Relaxed point defects in WSi2N4 (P63/mmc)

Each is one defect in a periodic cell, named by the atoms that it adds and removes. Nearby atoms may have rearranged, and its site needn't be the most stable one. Unless it was free, the lattice is the bulk crystal's, which may come from another functional.

One N vacancy (N71Si36W18, net moment 1 μB), relaxed in r2SCAN:
125
Lattice="-8.6922 0 0 4.3461 -7.5277 0 0 0 20.1514" pbc="T T T"
N 0 -6.69 1.507
N -1.448 -4.182 1.512
N 1.448 -4.182 1.512
N -5.796 -1.673 1.507
N -2.897 -1.673 1.507
N 0 -1.674 1.512
N -2.924 -6.676 1.585
N 2.924 -6.676 1.585
N -4.346 -4.212 1.585
Si -1.451 -5.853 2.002
Si 1.451 -5.853 2.002
Si -5.795 -3.349 2.002
Si -2.897 -3.349 2.002
Si 0 -3.346 1.999
Si -7.247 -0.835 2.002
Si -4.346 -0.836 1.997
Si -1.446 -0.835 2.002
Si -4.346 -5.855 2.264
N -1.439 -5.848 3.737
N 1.439 -5.848 3.737
N -5.806 -3.341 3.737
N -2.887 -3.341 3.737
N 0 -3.346 3.736
N -7.245 -0.848 3.737
N -4.346 -0.836 3.732
N -1.447 -0.848 3.737
W -1.458 -7.522 4.978
W 1.458 -7.522 4.978
W -2.894 -5.016 4.965
W 0 -5.018 4.986
W 2.894 -5.016 4.965
W -4.346 -2.52 4.978
W -1.449 -2.509 4.986
W 1.449 -2.509 4.986
W 0 -0.004 4.965
N -4.346 -5.855 6.203
N -1.454 -5.855 6.233
N 1.454 -5.855 6.233
N -5.792 -3.35 6.233
N -2.9 -3.35 6.233
N 0 -3.346 6.236
N -7.246 -0.832 6.233
N -4.346 -0.836 6.223
N -1.446 -0.832 6.233
Si -4.346 -5.855 7.941
Si -1.451 -5.855 7.968
Si 1.451 -5.855 7.968
Si -5.794 -3.347 7.968
Si -2.898 -3.347 7.968
Si 0 -3.346 7.97
Si -7.244 -0.835 7.968
Si -4.346 -0.836 7.959
Si -1.448 -0.835 7.968
N -2.901 -6.689 8.45
N 0 -6.692 8.453
N 2.901 -6.689 8.45
N -4.346 -4.186 8.45
N -1.449 -4.182 8.458
N 1.449 -4.182 8.458
N -5.794 -1.673 8.453
N -2.898 -1.673 8.453
N 0 -1.672 8.458
N -4.346 -5.855 11.603
N -1.449 -5.855 11.603
N 1.449 -5.855 11.603
N -5.795 -3.346 11.603
N -2.897 -3.346 11.603
N 0 -3.346 11.603
N -7.243 -0.836 11.603
N -4.346 -0.836 11.603
N -1.449 -0.836 11.603
Si -2.898 -6.691 12.093
Si 0 -6.691 12.093
Si 2.898 -6.691 12.093
Si -4.346 -4.182 12.093
Si -1.449 -4.182 12.093
Si 1.449 -4.182 12.093
Si -5.795 -1.673 12.093
Si -2.897 -1.673 12.093
Si 0 -1.673 12.093
N -2.897 -6.691 13.828
N 0 -6.691 13.828
N 2.897 -6.691 13.828
N -4.346 -4.182 13.828
N -1.449 -4.182 13.828
N 1.449 -4.182 13.828
N -5.795 -1.673 13.828
N -2.897 -1.673 13.828
N 0 -1.673 13.828
W -2.897 -5.018 15.079
W 0 -5.018 15.079
W 2.897 -5.018 15.079
W -4.346 -2.509 15.079
W -1.449 -2.509 15.079
W 1.449 -2.509 15.079
W -5.795 0 15.079
W -2.897 0 15.079
W 0 0 15.079
N -2.897 -6.692 16.329
N 0 -6.691 16.33
N 2.897 -6.692 16.329
N -4.346 -4.181 16.329
N -1.449 -4.182 16.33
N 1.449 -4.182 16.33
N -5.795 -1.673 16.33
N -2.897 -1.673 16.33
N 0 -1.673 16.33
Si -2.898 -6.691 18.065
Si 0 -6.691 18.065
Si 2.898 -6.691 18.065
Si -4.346 -4.183 18.065
Si -1.449 -4.182 18.066
Si 1.449 -4.182 18.066
Si -5.795 -1.673 18.065
Si -2.897 -1.673 18.065
Si 0 -1.672 18.066
N -4.346 -5.855 18.549
N -1.449 -5.855 18.555
N 1.449 -5.855 18.555
N -5.794 -3.346 18.555
N -2.898 -3.346 18.555
N 0 -3.346 18.555
N -7.243 -0.836 18.555
N -4.346 -0.836 18.554
N -1.449 -0.836 18.555
